Relaxed structures: Pm-3m TmIn3(100) on Fm-3m RbH(100)

4 cells of TmIn3(100) on 5 of RbH(100), with [001] along [01-3]; the film is strained by +3.5% and +3.5% in the plane and −3.0% along its normal. The learned potential PET-MAD placed the film on the substrate, for up to three pairs of terminations. DFT then relaxed up to 6 Å on each side of the interface, with the rest of the substrate held and the rest of the film rigid, and the same atoms of each slab alone.

The interface (35 H, 36 In, 35 Rb and 12 Tm atoms), relaxed in r2SCAN+rVV10:
118
Lattice="4.2148 8.4297 0 -8.4297 4.2148 0 0 0 46.08" pbc="T T F"
Rb -4.216 4.213 6.746
Rb -0.001 4.213 6.746
Rb -4.216 8.428 6.746
Rb -0.001 8.428 6.746
Rb 4.214 8.428 6.746
H -2.113 2.103 6.82
H -6.328 6.318 6.82
H -2.113 6.318 6.82
H 2.102 6.318 6.82
H -2.113 10.533 6.82
H -0.002 0.002 9.711
Rb -2.098 2.116 9.726
H -4.217 4.217 9.711
H -0.002 4.217 9.711
Rb -6.313 6.33 9.726
Rb -2.098 6.331 9.726
Rb 2.117 6.331 9.726
H -4.217 8.431 9.711
H -0.002 8.431 9.711
Rb -2.098 10.545 9.726
Rb 0 0 12.706
H -2.107 2.107 12.706
Rb -4.215 4.215 12.706
Rb 0 4.215 12.706
H -6.322 6.322 12.706
H -2.107 6.322 12.706
H 2.107 6.322 12.706
Rb -4.215 8.43 12.706
Rb 0 8.43 12.706
H -2.107 10.537 12.706
H 0 0 15.687
Rb -2.107 2.107 15.687
H -4.215 4.215 15.687
H 0 4.215 15.687
Rb -6.322 6.322 15.687
Rb -2.107 6.322 15.687
Rb 2.107 6.322 15.687
H -4.215 8.43 15.687
H 0 8.43 15.687
Rb -2.107 10.537 15.687
Rb 0 0 18.667
H -2.107 2.107 18.667
Rb -4.215 4.215 18.667
Rb 0 4.215 18.667
H -6.322 6.322 18.667
H -2.107 6.322 18.667
H 2.107 6.322 18.667
Rb -4.215 8.43 18.667
Rb 0 8.43 18.667
H -2.107 10.537 18.667
Rb -2.111 10.54 21.509
Rb -2.143 2.169 21.653
H -0.004 4.219 21.699
H -4.188 4.317 21.673
Rb -6.386 6.29 21.652
Rb 2.14 6.266 21.659
Rb -2.053 6.358 21.657
H -4.249 8.33 21.677
H 0.095 8.405 21.682
H 4.109 8.465 21.668
H -2.135 10.57 24.087
Rb -5.059 4.47 24.961
Rb -3.418 8.235 24.958
Rb 0.199 9.285 24.962
Rb -4.463 11.857 24.959
Rb -0.027 4.249 25.063
H -2.834 3.216 25.902
H -7.42 5.653 25.9
H -1.056 7.059 25.901
H -5.643 9.496 25.898
In -2.131 10.571 27.876
In -4.238 6.356 28.025
In 2.084 8.464 28.025
Tm -5.409 9.502 28.05
Tm -3.067 3.211 28.052
Tm -7.414 5.42 28.051
Tm -1.061 7.293 28.051
In -0.023 4.249 28.36
In -5.301 4.216 30.117
In -3.175 8.497 30.117
In -0.056 9.527 30.117
In -4.205 11.616 30.116
In -1.104 2.069 30.248
In -2.203 5.332 30.249
In 1.06 6.43 30.248
In -6.272 7.382 30.248
Tm -3.21 3.184 32.408
In -0.022 4.249 32.413
Tm -7.387 5.276 32.409
In -4.237 6.356 32.448
Tm -1.087 7.437 32.408
In 2.086 8.464 32.448
Tm -5.263 9.529 32.409
In -2.13 10.571 32.405
In -1.076 2.142 34.634
In -5.29 4.249 34.634
In -2.129 5.303 34.634
In 1.032 6.356 34.634
In -6.344 7.41 34.634
In -3.183 8.464 34.634
In -0.022 9.517 34.634
In -4.237 11.625 34.634
Tm -3.183 3.193 36.84
Tm -7.398 5.301 36.84
Tm -1.075 7.408 36.84
Tm -5.29 9.515 36.84
In -0.021 4.247 36.95
In -4.235 6.355 36.95
In 2.087 8.462 36.95
In -2.128 10.57 36.95
In -1.076 2.139 39.224
In -5.291 4.247 39.224
In -2.126 5.3 39.221
In 1.031 6.354 39.224
In -6.341 7.407 39.221
In -3.184 8.462 39.224
In -0.019 9.515 39.221
In -4.233 11.622 39.221

The strained slab of Pm-3m TmIn3(100) alone (36 In and 12 Tm atoms), relaxed in r2SCAN+rVV10:
48
Lattice="4.2148 8.4297 0 -8.4297 4.2148 0 0 0 25.6" pbc="T T F"
In -0.018 4.25 7.242
In -4.233 6.358 7.242
In 2.089 8.465 7.242
In -2.126 10.573 7.242
Tm -3.179 3.196 7.433
Tm -7.394 5.304 7.433
Tm -1.072 7.411 7.433
Tm -5.287 9.518 7.433
In -1.072 2.143 9.488
In -5.287 4.25 9.488
In -2.126 5.304 9.488
In 1.036 6.357 9.488
In -6.34 7.411 9.488
In -3.179 8.465 9.488
In -0.018 9.518 9.488
In -4.233 11.626 9.488
Tm -3.179 3.196 11.718
In -0.018 4.249 11.72
Tm -7.394 5.303 11.718
In -4.233 6.357 11.72
Tm -1.071 7.41 11.718
In 2.09 8.464 11.72
Tm -5.286 9.518 11.718
In -2.125 10.571 11.72
In -1.072 2.142 13.919
In -5.286 4.249 13.919
In -2.125 5.303 13.919
In 1.036 6.357 13.919
In -6.34 7.41 13.919
In -3.179 8.464 13.919
In -0.018 9.518 13.919
In -4.233 11.625 13.919
Tm -3.179 3.193 16.126
Tm -7.393 5.301 16.126
Tm -1.071 7.408 16.126
Tm -5.286 9.516 16.126
In -0.017 4.248 16.236
In -4.231 6.355 16.236
In 2.091 8.463 16.236
In -2.124 10.57 16.236
In -1.072 2.14 18.509
In -5.287 4.247 18.509
In -2.122 5.3 18.506
In 1.035 6.355 18.509
In -6.337 7.407 18.506
In -3.18 8.462 18.509
In -0.014 9.515 18.506
In -4.229 11.622 18.506

The interface (35 H, 36 In, 35 Rb and 12 Tm atoms), relaxed in r2SCAN+rVV10:
118
Lattice="4.2148 8.4297 0 -8.4297 4.2148 0 0 0 46.08" pbc="T T F"
Rb -4.216 4.213 6.702
Rb -0.001 4.213 6.702
Rb -4.216 8.428 6.702
Rb -0.001 8.428 6.702
Rb 4.214 8.428 6.702
H -2.113 2.103 6.776
H -6.328 6.318 6.776
H -2.113 6.318 6.776
H 2.102 6.318 6.776
H -2.113 10.533 6.776
H -0.002 0.002 9.667
Rb -2.098 2.116 9.682
H -4.217 4.217 9.667
H -0.002 4.217 9.667
Rb -6.313 6.33 9.682
Rb -2.098 6.331 9.682
Rb 2.117 6.331 9.682
H -4.217 8.431 9.667
H -0.002 8.431 9.667
Rb -2.098 10.545 9.682
Rb 0 0 12.662
H -2.107 2.107 12.662
Rb -4.215 4.215 12.662
Rb 0 4.215 12.662
H -6.322 6.322 12.662
H -2.107 6.322 12.662
H 2.107 6.322 12.662
Rb -4.215 8.43 12.662
Rb 0 8.43 12.662
H -2.107 10.537 12.662
H 0 0 15.643
Rb -2.107 2.107 15.643
H -4.215 4.215 15.643
H 0 4.215 15.643
Rb -6.322 6.322 15.643
Rb -2.107 6.322 15.643
Rb 2.107 6.322 15.643
H -4.215 8.43 15.643
H 0 8.43 15.643
Rb -2.107 10.537 15.643
Rb 0 0 18.623
H -2.107 2.107 18.623
Rb -4.215 4.215 18.623
Rb 0 4.215 18.623
H -6.322 6.322 18.623
H -2.107 6.322 18.623
H 2.107 6.322 18.623
Rb -4.215 8.43 18.623
Rb 0 8.43 18.623
H -2.107 10.537 18.623
Rb -6.344 6.348 21.538
Rb -2.115 10.568 21.541
Rb -2.104 2.092 21.557
H -4.234 4.211 21.636
H -0.029 4.264 21.584
Rb -2.115 6.274 21.556
Rb 2.103 6.338 21.555
H -4.185 12.617 21.588
H -4.11 8.421 21.671
H -0.121 8.435 21.718
H -2.179 2.29 24.288
H -6.282 6.204 24.271
H 2.185 6.361 24.286
Rb -0.176 0.188 24.701
Rb 0.159 4.168 24.685
Rb -4.407 8.369 24.736
Rb -4.337 4.101 24.83
Rb 0.266 8.479 24.938
H -2.243 9.963 25.939
H -1.433 6.415 25.978
In -2.266 9.829 27.829
In -1.366 6.509 27.85
In -3.231 2.384 28.104
In -4.492 5.684 28.103
In 2.021 7.62 28.116
In -5.554 8.726 28.119
In -0.186 3.368 28.182
In -7.481 4.559 28.153
Tm -0.302 8.67 30.183
In -1.251 1.313 30.346
In -5.403 3.501 30.295
Tm -2.29 4.565 30.338
In 0.888 5.557 30.329
In -3.44 7.663 30.332
Tm -4.322 10.803 30.339
Tm -6.533 6.624 30.476
In -3.363 2.381 32.519
In -1.253 6.629 32.52
In 1.9 7.668 32.523
In -2.279 9.774 32.517
In -0.216 3.465 32.577
In -7.571 4.49 32.577
In -4.4 5.552 32.579
In -5.459 8.745 32.581
In -1.25 1.348 34.744
In -5.465 3.455 34.744
Tm -2.304 4.509 34.744
In 0.857 5.563 34.744
Tm -6.519 6.616 34.744
In -3.358 7.67 34.744
Tm -0.197 8.724 34.744
Tm -4.411 10.831 34.744
In -3.36 2.406 37.004
In -0.201 3.457 37.002
In -7.575 4.513 37.004
In -4.416 5.564 37.002
In -1.252 6.621 37.004
In 1.906 7.671 37.002
In -5.467 8.728 37.004
In -2.309 9.779 37.002
Tm -2.308 4.513 39.138
Tm -6.523 6.62 39.138
Tm -0.201 8.728 39.138
Tm -4.416 10.835 39.138
In -1.252 1.35 39.334
In -5.467 3.458 39.334
In 0.855 5.565 39.334
In -3.36 7.672 39.334

The strained slab of Pm-3m TmIn3(100) alone (36 In and 12 Tm atoms), relaxed in r2SCAN+rVV10:
48
Lattice="4.2148 8.4297 0 -8.4297 4.2148 0 0 0 25.6" pbc="T T F"
In -3.358 2.387 7.215
In -0.199 3.441 7.216
In -7.574 4.495 7.216
In -4.413 5.551 7.215
In -1.251 6.602 7.216
In 1.909 7.658 7.215
In -5.465 8.709 7.215
In -2.306 9.764 7.215
In -1.253 1.334 9.486
In -5.467 3.442 9.484
Tm -2.307 4.496 9.528
In 0.855 5.549 9.484
Tm -6.522 6.603 9.528
In -3.36 7.657 9.486
Tm -0.199 8.711 9.528
Tm -4.414 10.818 9.528
In -3.361 2.389 11.719
In -0.2 3.442 11.719
In -7.575 4.496 11.719
In -4.415 5.549 11.719
In -1.253 6.603 11.719
In 1.908 7.657 11.719
In -5.468 8.711 11.719
In -2.307 9.765 11.719
In -1.253 1.335 13.921
In -5.468 3.442 13.921
Tm -2.307 4.496 13.921
In 0.855 5.55 13.921
Tm -6.521 6.603 13.921
In -3.36 7.657 13.921
Tm -0.199 8.711 13.921
Tm -4.414 10.818 13.921
In -3.362 2.393 16.181
In -0.204 3.444 16.179
In -7.577 4.5 16.181
In -4.419 5.551 16.179
In -1.255 6.608 16.181
In 1.903 7.659 16.179
In -5.47 8.715 16.181
In -2.311 9.766 16.179
Tm -2.311 4.5 18.314
Tm -6.526 6.607 18.314
Tm -0.203 8.715 18.314
Tm -4.418 10.822 18.314
In -1.255 1.337 18.51
In -5.47 3.445 18.51
In 0.853 5.552 18.51
In -3.362 7.66 18.51
